Relaxed structures from a DFT study of an adlayer of dmap on Al-terminated θ-CuAl2(001)

They can include metastable forms and reference structures, such as a clean host or a free molecule. Learned potentials proposed many of the starting structures, and made any amorphous part.

A slab (Al64C20Cu24H48N4O4), relaxed in rev-vdW-DF2 with the first 48 atoms held:
164
Lattice="12.0884 0 0 0 12.0884 0 0 0 27.5" pbc="T T F"
Al 3.979 0.957 6
Al 10.023 0.957 6
Al 0.957 2.065 6
Al 7.001 2.065 6
Al 5.088 3.979 6
Al 11.132 3.979 6
Al 2.065 5.088 6
Al 8.11 5.088 6
Al 3.979 7.001 6
Al 10.023 7.001 6
Al 0.957 8.11 6
Al 7.001 8.11 6
Al 5.088 10.023 6
Al 11.132 10.023 6
Al 2.065 11.132 6
Al 8.11 11.132 6
Cu 0 0 7.218
Cu 6.044 0 7.218
Cu 3.022 3.022 7.218
Cu 9.066 3.022 7.218
Cu 0 6.044 7.218
Cu 6.044 6.044 7.218
Cu 3.022 9.066 7.218
Cu 9.066 9.066 7.218
Al 2.065 0.957 8.435
Al 8.11 0.957 8.435
Al 5.088 2.065 8.435
Al 11.132 2.065 8.435
Al 0.957 3.979 8.435
Al 7.001 3.979 8.435
Al 3.979 5.088 8.435
Al 10.023 5.088 8.435
Al 2.065 7.001 8.435
Al 8.11 7.001 8.435
Al 5.088 8.11 8.435
Al 11.132 8.11 8.435
Al 0.957 10.023 8.435
Al 7.001 10.023 8.435
Al 3.979 11.132 8.435
Al 10.023 11.132 8.435
Cu 0 0 9.653
Cu 6.044 0 9.653
Cu 3.022 3.022 9.653
Cu 9.066 3.022 9.653
Cu 0 6.044 9.653
Cu 6.044 6.044 9.653
Cu 3.022 9.066 9.653
Cu 9.066 9.066 9.653
Al 2.077 5.16 10.74
Al 8.175 5.154 10.686
Al 11.162 9.974 10.748
Al 8.174 11.169 10.736
Al 4.005 0.984 10.822
Al 10.078 0.976 10.82
Al 0.926 2.081 10.782
Al 6.977 2.081 10.816
Al 5.086 3.967 10.849
Al 11.127 3.951 10.79
Al 3.991 7.056 10.826
Al 0.946 8.106 10.775
Al 6.952 8.101 10.783
Al 5.087 10.002 10.784
Al 2.075 11.129 10.816
Al 10.062 7.039 10.884
Cu 9.037 8.985 12.114
Cu 3.032 9.062 12.135
Cu 12.081 12.068 12.131
Cu 6.027 0.031 12.183
Cu 9.139 2.912 12.175
Cu 3.043 3.015 12.186
Cu 11.995 6.032 12.165
Cu 5.915 6.071 12.185
Al 6.9 9.915 12.839
Al 0.847 3.887 12.877
Al 7.04 3.964 12.855
Al 8.197 0.762 12.969
Al 2.08 0.871 12.972
Al 9.871 5.081 13.015
Al 3.663 5.25 12.96
Al 8.059 6.878 13.023
Al 0.788 9.844 12.993
Al 10.029 10.984 13.022
Al 3.91 11.159 13.016
Al 1.798 7.159 13.201
Al 10.87 1.602 13.516
Al 4.84 1.816 13.469
Al 10.935 8.019 13.526
Al 4.632 7.819 13.556
O 6.059 8.978 14.233
O 0.001 2.932 14.264
O 6.14 3.097 14.255
H 5.377 4.866 14.971
O 10.43 8.049 15.232
C 5.719 3.892 15.382
H 10.777 3.954 15.5
H 0.865 5.201 15.469
H 3.505 9.879 15.472
H 7.961 10.523 15.488
C 11.744 3.413 15.576
H 3.589 3.614 15.565
C 6.147 9.355 15.617
H 8.614 0.795 15.693
H 2.392 1.671 15.652
N 4.489 1.751 15.704
H 2.241 8.677 15.748
H 10.301 11.216 15.732
N 10.667 1.213 15.774
H 7.711 4.626 15.793
N 4.2 7.893 15.832
H 8.249 8.805 15.825
H 5.531 10.264 15.754
H 12.019 11.672 15.788
H 6.558 1.391 15.93
H 9.012 2.519 15.884
H 3.183 0.113 15.956
C 4.506 3.196 16.011
H 2.731 6.396 15.995
C 7.574 9.649 16.04
C 0.707 4.344 16.143
C 3.243 8.995 16.073
H 5.512 12.062 16.147
C 3.221 1.186 16.187
C 9.287 1.504 16.196
H 9.772 5.726 16.235
H 11.944 7.023 16.197
C 11.019 11.924 16.171
H 1.663 3.819 16.277
C 6.865 4.179 16.342
H 6.167 7.322 16.296
C 5.61 1.046 16.353
C 11.594 2.165 16.423
H 4.39 5.867 16.378
C 10.968 7.511 16.412
C 5.526 8.215 16.397
H 0.489 1.679 16.498
C 3.671 6.684 16.485
H 7.211 3.283 16.875
H 11.983 9.347 16.945
C 10.01 6.476 17.004
H 4.479 3.355 17.108
H 0.377 4.727 17.122
H 6.537 4.91 17.099
H 3.223 9.258 17.149
H 7.606 9.88 17.119
H 3.114 1.348 17.279
H 9.188 1.405 17.296
H 9.069 6.968 17.301
H 11 11.826 17.274
H 5.599 1.213 17.448
H 11.252 2.408 17.448
C 11.201 8.68 17.384
H 10.261 9.255 17.41
H 5.441 8.473 17.472
H 3.497 6.874 17.562
H 10.429 5.983 17.895
H 0.807 6.798 18.209
H 1.571 8.371 18.588
N 11.528 8.303 18.758
C 0.744 7.676 18.867
H 0.09 10.249 19.386
C 11.442 9.448 19.646
H 10.434 9.885 19.598
H 0.915 7.344 19.903
H 11.638 9.136 20.683

A slab (Al64C20Cu24H48N4O4), relaxed in rev-vdW-DF2 with the first 48 atoms held:
164
Lattice="12.0884 0 0 0 12.0884 0 0 0 27.5" pbc="T T F"
Al 3.979 0.957 6
Al 10.023 0.957 6
Al 0.957 2.065 6
Al 7.001 2.065 6
Al 5.088 3.979 6
Al 11.132 3.979 6
Al 2.065 5.088 6
Al 8.11 5.088 6
Al 3.979 7.001 6
Al 10.023 7.001 6
Al 0.957 8.11 6
Al 7.001 8.11 6
Al 5.088 10.023 6
Al 11.132 10.023 6
Al 2.065 11.132 6
Al 8.11 11.132 6
Cu 0 0 7.218
Cu 6.044 0 7.218
Cu 3.022 3.022 7.218
Cu 9.066 3.022 7.218
Cu 0 6.044 7.218
Cu 6.044 6.044 7.218
Cu 3.022 9.066 7.218
Cu 9.066 9.066 7.218
Al 2.065 0.957 8.435
Al 8.11 0.957 8.435
Al 5.088 2.065 8.435
Al 11.132 2.065 8.435
Al 0.957 3.979 8.435
Al 7.001 3.979 8.435
Al 3.979 5.088 8.435
Al 10.023 5.088 8.435
Al 2.065 7.001 8.435
Al 8.11 7.001 8.435
Al 5.088 8.11 8.435
Al 11.132 8.11 8.435
Al 0.957 10.023 8.435
Al 7.001 10.023 8.435
Al 3.979 11.132 8.435
Al 10.023 11.132 8.435
Cu 0 0 9.653
Cu 6.044 0 9.653
Cu 3.022 3.022 9.653
Cu 9.066 3.022 9.653
Cu 0 6.044 9.653
Cu 6.044 6.044 9.653
Cu 3.022 9.066 9.653
Cu 9.066 9.066 9.653
Al 2.145 5.123 10.733
Al 2.125 11.2 10.68
Al 10.027 1.005 10.825
Al 0.913 2.063 10.777
Al 6.987 2.061 10.782
Al 5.117 3.939 10.756
Al 11.135 3.952 10.778
Al 8.11 5.083 10.824
Al 4.04 7.025 10.833
Al 10.046 7.021 10.818
Al 0.944 8.11 10.833
Al 6.973 8.124 10.791
Al 5.08 9.986 10.796
Al 11.136 10 10.828
Al 8.125 11.198 10.752
Al 4.016 0.994 10.877
Cu 3.007 2.948 12.111
Cu 9.069 2.999 12.144
Cu 6.05 6.04 12.134
Cu 11.962 0.045 12.167
Cu 12.075 6.069 12.181
Cu 3.059 8.947 12.194
Cu 9.085 9.053 12.173
Cu 5.945 12.065 12.157
Al 0.873 3.881 12.835
Al 0.94 10.036 12.85
Al 6.902 9.937 12.891
Al 2.008 0.855 13.019
Al 6.835 3.796 13.014
Al 9.946 5.104 12.983
Al 2.191 6.742 12.976
Al 8.132 6.926 13.004
Al 3.788 11.132 12.977
Al 9.774 11.245 12.977
Al 4.069 4.887 13.098
Al 7.883 1.038 13.171
Al 10.707 1.764 13.537
Al 4.91 1.953 13.514
Al 4.83 7.653 13.53
Al 10.856 7.84 13.46
O 0.014 2.96 14.219
O 0.041 9.137 14.228
O 6.004 9.046 14.293
O 4.379 1.855 15.205
H 1.721 8.414 15.162
H 4.942 10.587 15.175
C 0.73 8.821 15.449
H 9.565 3.688 15.483
H 1.983 4.387 15.467
C 5.533 9.699 15.488
C 0.165 3.239 15.619
H 10.289 9.746 15.64
H 2.267 2.658 15.74
H 6.906 7.38 15.732
N 10.631 7.658 15.693
H 8.845 8.736 15.719
H 1.469 10.841 15.71
N 10.338 1.723 15.77
H 8.354 2.443 15.789
H 6.186 5.756 15.824
N 4.788 7.331 15.759
H 7.381 10.783 15.761
H 8.888 0.21 15.922
H 11.657 4.14 15.852
H 8.96 6.386 15.873
H 0.384 6.723 15.888
C 1.607 3.499 16.003
H 3.917 5.435 16.019
H 10.532 5.579 15.973
H 2.758 6.777 15.973
H 3.544 8.984 15.978
C 9.358 2.788 16.078
C 9.865 8.849 16.102
H 10.572 11.752 16.098
H 5.914 0.93 16.237
H 0.233 1.17 16.174
C 6.099 6.792 16.183
C 12.035 7.701 16.152
C 4.587 8.725 16.214
C 11.666 2.043 16.337
C 3.744 6.471 16.341
C 9.979 6.475 16.272
C 0.957 10.064 16.301
C 9.864 0.46 16.356
C 4.952 1.462 16.42
C 6.677 10.187 16.362
H 3.705 11.787 16.5
H 6.019 3.33 16.712
H 0.017 10.478 16.692
H 7.215 9.356 16.839
H 1.676 3.694 17.088
C 3.994 0.526 17.164
C 5.227 2.741 17.237
H 9.376 3.028 17.158
H 4.301 3.337 17.19
H 9.85 8.952 17.205
H 1.597 9.813 17.163
H 6.273 10.83 17.159
H 6.186 6.812 17.288
H 12.079 7.82 17.253
H 4.721 8.794 17.312
H 3.078 1.073 17.44
H 11.586 2.232 17.426
H 3.775 6.526 17.448
H 9.958 6.548 17.378
H 9.784 0.549 17.457
H 4.437 0.128 18.09
H 6.871 0.936 18.286
H 7.679 2.516 18.523
N 5.543 2.531 18.649
C 6.824 1.879 18.85
H 6.247 4.52 19.038
H 4.491 4.235 19.276
C 5.486 3.779 19.387
H 6.962 1.65 19.918
H 5.665 3.592 20.457

A slab (Al64C20Cu24H48N4O4), relaxed in rev-vdW-DF2 with the first 48 atoms held:
164
Lattice="12.0884 0 0 0 12.0884 0 0 0 27.5" pbc="T T F"
Al 3.979 0.957 6
Al 10.023 0.957 6
Al 0.957 2.065 6
Al 7.001 2.065 6
Al 5.088 3.979 6
Al 11.132 3.979 6
Al 2.065 5.088 6
Al 8.11 5.088 6
Al 3.979 7.001 6
Al 10.023 7.001 6
Al 0.957 8.11 6
Al 7.001 8.11 6
Al 5.088 10.023 6
Al 11.132 10.023 6
Al 2.065 11.132 6
Al 8.11 11.132 6
Cu 0 0 7.218
Cu 6.044 0 7.218
Cu 3.022 3.022 7.218
Cu 9.066 3.022 7.218
Cu 0 6.044 7.218
Cu 6.044 6.044 7.218
Cu 3.022 9.066 7.218
Cu 9.066 9.066 7.218
Al 2.065 0.957 8.435
Al 8.11 0.957 8.435
Al 5.088 2.065 8.435
Al 11.132 2.065 8.435
Al 0.957 3.979 8.435
Al 7.001 3.979 8.435
Al 3.979 5.088 8.435
Al 10.023 5.088 8.435
Al 2.065 7.001 8.435
Al 8.11 7.001 8.435
Al 5.088 8.11 8.435
Al 11.132 8.11 8.435
Al 0.957 10.023 8.435
Al 7.001 10.023 8.435
Al 3.979 11.132 8.435
Al 10.023 11.132 8.435
Cu 0 0 9.653
Cu 6.044 0 9.653
Cu 3.022 3.022 9.653
Cu 9.066 3.022 9.653
Cu 0 6.044 9.653
Cu 6.044 6.044 9.653
Cu 3.022 9.066 9.653
Cu 9.066 9.066 9.653
Al 2.132 5.117 10.736
Al 2.134 11.195 10.665
Al 8.128 11.209 10.738
Al 10.034 1.015 10.831
Al 0.901 2.07 10.779
Al 6.984 2.069 10.79
Al 5.104 3.946 10.777
Al 11.132 3.958 10.799
Al 8.104 5.079 10.825
Al 4.03 7.012 10.827
Al 10.037 7.018 10.81
Al 0.927 8.124 10.816
Al 6.968 8.124 10.775
Al 5.086 9.988 10.784
Al 11.125 10.019 10.844
Al 4.021 0.998 10.874
Cu 2.988 2.945 12.114
Cu 9.062 3.018 12.149
Cu 6.023 6.046 12.149
Cu 11.946 0.037 12.195
Cu 12.061 6.071 12.166
Cu 3.072 8.945 12.167
Cu 9.093 9.06 12.175
Cu 5.957 12.071 12.153
Al 0.977 10.015 12.845
Al 0.881 3.903 12.875
Al 6.911 9.93 12.863
Al 2.036 0.797 12.953
Al 6.828 3.817 13.036
Al 9.944 5.109 13.015
Al 2.151 6.779 12.965
Al 8.127 6.924 12.965
Al 3.825 11.104 12.983
Al 9.709 11.294 12.976
Al 4.017 4.91 13.113
Al 7.831 1.111 13.227
Al 10.869 7.849 13.445
Al 10.703 1.821 13.538
Al 4.889 1.962 13.499
Al 4.797 7.694 13.526
O 0.086 9.107 14.225
O 0.031 2.986 14.275
O 6.044 9.034 14.275
H 1.611 1.937 15.142
H 11.465 10.816 15.115
O 4.311 1.858 15.178
H 5.184 10.686 15.18
C 11.835 9.817 15.428
C 0.72 2.523 15.458
C 5.657 9.726 15.479
H 10.469 3.886 15.723
H 1.799 4.376 15.67
H 0.578 7.24 15.74
H 6.709 7.184 15.744
N 4.62 7.46 15.734
N 10.6 7.666 15.662
N 10.444 1.767 15.773
H 11.596 5.835 15.792
H 9.249 6.053 15.833
H 8.517 7.667 15.751
H 9.72 9.535 15.784
H 1.743 10.57 15.76
H 7.599 10.626 15.75
H 8.857 3.15 15.877
H 5.759 5.695 15.892
H 2.534 7.224 15.859
H 3.591 9.253 15.902
H 0.022 0.536 15.974
H 3.468 5.718 15.975
H 9.925 11.821 16.006
H 8.563 0.867 16.073
C 10.671 9.076 16.097
H 5.885 0.948 16.17
C 11.848 1.579 16.206
C 9.905 3.077 16.202
C 5.823 6.746 16.208
C 11.729 6.86 16.157
C 9.349 7.093 16.172
C 4.585 8.873 16.177
C 1.227 3.679 16.303
C 3.44 6.772 16.28
C 0.964 10.023 16.317
C 6.862 10.06 16.345
C 9.608 0.715 16.378
C 4.932 1.491 16.379
H 3.712 11.807 16.544
H 6.027 3.347 16.565
H 1.381 9.072 16.678
H 0.412 4.223 16.801
H 7.344 9.162 16.758
C 5.251 2.788 17.145
H 1.907 3.29 17.078
H 4.33 3.396 17.116
C 4.005 0.571 17.174
H 10.744 9.135 17.202
H 0.688 10.628 17.197
H 6.541 10.695 17.186
H 11.932 1.722 17.302
H 9.964 3.177 17.303
H 5.9 6.8 17.311
H 11.768 6.869 17.264
H 9.32 7.145 17.28
H 4.689 8.932 17.279
H 3.426 6.847 17.386
H 9.688 0.748 17.482
H 3.087 1.116 17.452
H 4.473 0.206 18.102
H 6.884 0.96 18.206
H 7.749 2.527 18.236
N 5.635 2.622 18.546
C 6.912 1.946 18.691
H 6.427 4.598 18.81
H 4.677 4.39 19.147
C 5.66 3.902 19.231
H 7.138 1.8 19.758
H 5.887 3.755 20.297

A slab (Al64C25Cu24H60N5O5), relaxed in rev-vdW-DF2 with the first 48 atoms held:
183
Lattice="12.0884 0 0 0 12.0884 0 0 0 27.5" pbc="T T F"
Al 3.979 0.957 6
Al 10.023 0.957 6
Al 0.957 2.065 6
Al 7.001 2.065 6
Al 5.088 3.979 6
Al 11.132 3.979 6
Al 2.065 5.088 6
Al 8.11 5.088 6
Al 3.979 7.001 6
Al 10.023 7.001 6
Al 0.957 8.11 6
Al 7.001 8.11 6
Al 5.088 10.023 6
Al 11.132 10.023 6
Al 2.065 11.132 6
Al 8.11 11.132 6
Cu 0 0 7.218
Cu 6.044 0 7.218
Cu 3.022 3.022 7.218
Cu 9.066 3.022 7.218
Cu 0 6.044 7.218
Cu 6.044 6.044 7.218
Cu 3.022 9.066 7.218
Cu 9.066 9.066 7.218
Al 2.065 0.957 8.435
Al 8.11 0.957 8.435
Al 5.088 2.065 8.435
Al 11.132 2.065 8.435
Al 0.957 3.979 8.435
Al 7.001 3.979 8.435
Al 3.979 5.088 8.435
Al 10.023 5.088 8.435
Al 2.065 7.001 8.435
Al 8.11 7.001 8.435
Al 5.088 8.11 8.435
Al 11.132 8.11 8.435
Al 0.957 10.023 8.435
Al 7.001 10.023 8.435
Al 3.979 11.132 8.435
Al 10.023 11.132 8.435
Cu 0 0 9.653
Cu 6.044 0 9.653
Cu 3.022 3.022 9.653
Cu 9.066 3.022 9.653
Cu 0 6.044 9.653
Cu 6.044 6.044 9.653
Cu 3.022 9.066 9.653
Cu 9.066 9.066 9.653
Al 3.974 0.907 10.722
Al 9.978 0.9 10.72
Al 8.095 5.092 10.746
Al 2.144 5.156 10.674
Al 9.963 6.971 10.7
Al 2.092 11.136 10.716
Al 5.147 3.953 10.821
Al 0.907 8.155 10.815
Al 5.093 9.988 10.787
Al 8.093 11.097 10.827
Al 0.96 2.078 10.851
Al 7.017 2.065 10.851
Al 11.149 3.974 10.852
Al 4.059 7.054 10.883
Al 7.004 8.079 10.855
Al 11.101 10.038 10.879
Cu 3.064 2.951 12.114
Cu 9.079 3.057 12.133
Cu 12.032 6.035 12.092
Cu 6.06 6.093 12.227
Cu 3.039 9.013 12.153
Cu 9.019 9.048 12.187
Cu 6.04 12.044 12.152
Cu 12.079 12.086 12.161
Al 2.297 0.715 12.942
Al 8.287 0.838 12.973
Al 5.128 2.02 12.979
Al 11.173 2.111 12.953
Al 1.162 4.153 13.047
Al 3.905 5.091 12.983
Al 9.771 5.349 12.984
Al 2.07 6.886 12.975
Al 11.033 8.029 12.983
Al 6.8 9.837 12.957
Al 1.055 10.085 13.017
Al 7.161 4.157 13.177
Al 10.064 11.068 13.296
Al 4.097 10.888 13.379
Al 4.94 7.968 13.494
Al 7.945 7.217 13.747
O 0.115 3.14 14.216
O 0.019 9.006 14.207
O 6.099 3.005 14.275
O 4.819 7.666 15.232
H 2.641 9.173 15.439
O 8.054 7.629 15.48
N 10.2 10.777 15.526
H 9.981 2.758 15.578
C 0.051 2.949 15.646
H 4.546 4.825 15.636
C 11.99 9.002 15.642
H 8.183 10.211 15.621
N 4.063 10.715 15.633
H 12.066 11.775 15.611
H 8.475 11.98 15.613
H 3.638 0.702 15.737
C 5.75 3.021 15.684
H 9.851 8.718 15.699
H 6.063 10.069 15.689
H 5.831 11.832 15.687
H 10.622 0.712 15.785
H 0.257 1.88 15.817
H 4.84 2.398 15.779
H 11.485 6.905 15.812
H 1.142 7.244 15.821
H 2.219 11.735 15.819
H 6.28 5.098 15.891
H 7.03 1.334 16.035
H 2.139 3.465 15.96
H 10.568 4.389 15.958
C 10.604 9.45 16.041
H 0.662 9.701 16.032
C 8.824 11.015 16.004
C 10.752 3.317 16.133
C 5.444 4.428 16.138
H 0.99 4.825 16.132
C 5.45 10.884 16.094
C 3.261 11.844 16.148
C 11.065 11.837 16.06
H 7.829 2.913 16.183
C 0.167 7.603 16.178
C 3.428 9.459 16.158
C 6.906 2.363 16.442
C 1.136 3.756 16.362
C 4.352 8.268 16.397
H 2.894 6.686 16.66
H 6.635 6.852 16.746
H 8.408 5.181 16.782
C 7.669 7.239 16.785
H 9.64 6.445 17
H 5.207 8.63 17.001
H 2.952 9.71 17.126
H 8.8 11.017 17.108
H 10.659 3.121 17.209
H 5.292 4.458 17.226
H 10.56 9.477 17.15
H 5.513 10.901 17.198
H 11.132 11.766 17.165
C 8.624 6.143 17.304
C 3.64 7.223 17.261
H 0.162 7.596 17.281
H 7.163 9.28 17.318
H 3.307 11.864 17.254
H 4.372 6.486 17.614
H 0.718 1.489 17.812
N 1.046 3.579 17.811
C 7.688 8.425 17.753
H 2.44 1.958 17.945
N 6.773 2.383 17.895
H 4.663 2.372 17.973
H 8.716 8.726 17.997
H 8.845 2.139 18.134
H 3.151 7.671 18.142
C 1.402 2.236 18.239
H 1.5 5.58 18.248
H 5.404 0.765 18.257
H 2.92 4.495 18.326
H 7.908 0.635 18.396
C 5.525 1.859 18.421
C 7.905 1.739 18.54
C 1.828 4.571 18.53
H 7.199 8.165 18.702
H 10.697 5.638 18.831
N 8.63 6.006 18.76
H 7.145 4.464 18.944
H 9.713 4.155 18.957
H 6.539 6.145 19.009
C 9.76 5.231 19.239
H 1.328 2.17 19.334
C 7.376 5.492 19.298
H 5.493 2.038 19.507
H 7.881 1.94 19.622
H 1.674 4.445 19.613
H 9.804 5.286 20.338
H 7.431 5.487 20.398

A slab (Al64C25Cu24H60N5O5), relaxed in rev-vdW-DF2 with the first 48 atoms held:
183
Lattice="12.0884 0 0 0 12.0884 0 0 0 27.5" pbc="T T F"
Al 3.979 0.957 6
Al 10.023 0.957 6
Al 0.957 2.065 6
Al 7.001 2.065 6
Al 5.088 3.979 6
Al 11.132 3.979 6
Al 2.065 5.088 6
Al 8.11 5.088 6
Al 3.979 7.001 6
Al 10.023 7.001 6
Al 0.957 8.11 6
Al 7.001 8.11 6
Al 5.088 10.023 6
Al 11.132 10.023 6
Al 2.065 11.132 6
Al 8.11 11.132 6
Cu 0 0 7.218
Cu 6.044 0 7.218
Cu 3.022 3.022 7.218
Cu 9.066 3.022 7.218
Cu 0 6.044 7.218
Cu 6.044 6.044 7.218
Cu 3.022 9.066 7.218
Cu 9.066 9.066 7.218
Al 2.065 0.957 8.435
Al 8.11 0.957 8.435
Al 5.088 2.065 8.435
Al 11.132 2.065 8.435
Al 0.957 3.979 8.435
Al 7.001 3.979 8.435
Al 3.979 5.088 8.435
Al 10.023 5.088 8.435
Al 2.065 7.001 8.435
Al 8.11 7.001 8.435
Al 5.088 8.11 8.435
Al 11.132 8.11 8.435
Al 0.957 10.023 8.435
Al 7.001 10.023 8.435
Al 3.979 11.132 8.435
Al 10.023 11.132 8.435
Cu 0 0 9.653
Cu 6.044 0 9.653
Cu 3.022 3.022 9.653
Cu 9.066 3.022 9.653
Cu 0 6.044 9.653
Cu 6.044 6.044 9.653
Cu 3.022 9.066 9.653
Cu 9.066 9.066 9.653
Al 3.983 0.907 10.733
Al 9.97 0.893 10.715
Al 8.094 5.092 10.745
Al 2.153 5.162 10.657
Al 9.962 6.977 10.709
Al 2.09 11.14 10.699
Al 0.956 2.079 10.845
Al 5.151 3.954 10.818
Al 7.007 8.078 10.839
Al 0.9 8.166 10.805
Al 5.09 9.993 10.783
Al 7.022 2.061 10.851
Al 11.145 3.977 10.86
Al 4.058 7.054 10.876
Al 11.094 10.041 10.88
Al 8.082 11.083 10.855
Cu 3.074 2.936 12.116
Cu 9.08 3.064 12.135
Cu 12.016 6.044 12.099
Cu 3.032 9.017 12.117
Cu 12.074 12.083 12.147
Cu 6.044 6.109 12.232
Cu 9.003 9.034 12.221
Cu 6.035 12.033 12.174
Al 2.285 0.712 12.928
Al 2.06 6.882 12.948
Al 8.294 0.838 12.984
Al 5.173 2.058 12.98
Al 11.158 2.091 12.959
Al 1.145 4.132 13.001
Al 3.886 5.082 12.971
Al 9.767 5.375 13.001
Al 11.081 8.079 12.975
Al 6.734 9.767 12.975
Al 1.127 10.14 13.04
Al 7.193 4.21 13.189
Al 10.076 11.063 13.301
Al 4.083 10.886 13.394
Al 4.824 7.928 13.524
Al 7.92 7.224 13.799
O 0.136 3.107 14.193
O 0.104 9.036 14.197
O 6.142 3.059 14.286
O 4.252 7.665 15.198
H 5.878 0.077 15.549
O 7.982 7.674 15.533
N 10.261 10.762 15.536
H 3.628 0.881 15.588
H 10.055 2.819 15.644
C 0.125 2.969 15.63
C 0.026 9.057 15.632
H 6.236 10.432 15.611
H 0.007 11.826 15.584
H 8.492 11.898 15.607
C 5.84 3.114 15.705
H 4.617 4.919 15.673
H 9.985 8.691 15.704
H 8.274 10.116 15.687
N 4.191 10.923 15.657
H 10.62 0.712 15.788
H 0.316 1.903 15.838
H 6.365 5.196 15.812
H 11.816 6.921 15.835
H 4.942 2.487 15.852
H 2.236 3.415 15.861
H 10.683 4.452 15.95
H 1.157 4.836 15.919
H 1.437 7.434 15.885
H 2.297 11.841 15.899
H 7.197 1.478 16.044
C 10.714 9.446 16.049
H 2.699 9.489 16.008
H 0.746 9.819 15.983
C 8.885 10.961 16.028
C 5.587 11.216 16.017
C 5.544 4.535 16.13
C 11.102 11.851 16.055
C 3.353 12.049 16.122
H 7.927 3.088 16.173
C 10.854 3.383 16.153
C 0.416 7.7 16.203
C 1.256 3.788 16.252
C 4.533 8.437 16.334
C 7.03 2.502 16.447
H 5.606 8.693 16.357
C 3.702 9.722 16.394
H 8.572 5.264 16.819
H 6.73 6.823 16.93
C 7.735 7.277 16.871
H 9.759 6.582 16.961
H 8.876 11.006 17.132
H 5.707 11.278 17.116
H 3.484 0.098 17.212
H 10.793 3.224 17.238
H 5.463 4.595 17.225
H 10.675 9.468 17.158
H 11.194 11.785 17.158
C 8.778 6.236 17.327
H 0.377 7.717 17.304
H 7.144 9.296 17.436
H 4.642 6.637 17.541
H 3.602 10.026 17.457
C 4.204 7.64 17.601
N 1.199 3.766 17.712
H 3.114 7.53 17.711
C 7.753 8.474 17.828
H 0.726 1.715 17.928
N 6.921 2.522 17.904
H 1.835 5.752 17.89
H 2.481 2.071 17.991
H 4.811 2.534 18.028
H 8.776 8.837 17.993
H 8.995 2.272 18.112
H 3.159 4.567 18.067
H 5.541 0.929 18.343
C 1.47 2.45 18.268
C 2.085 4.761 18.29
H 8.058 0.766 18.367
C 8.059 1.869 18.525
C 5.679 2.025 18.469
H 4.594 8.144 18.5
H 10.947 5.775 18.716
N 8.871 6.106 18.78
H 7.354 8.191 18.811
H 10.002 4.282 18.957
H 7.433 4.529 19.023
C 10.048 5.367 19.201
H 6.796 6.189 19.171
H 1.415 2.5 19.366
H 1.96 4.781 19.383
C 7.666 5.552 19.388
H 8.051 2.056 19.61
H 5.674 2.236 19.55
H 10.168 5.457 20.293
H 7.794 5.524 20.482
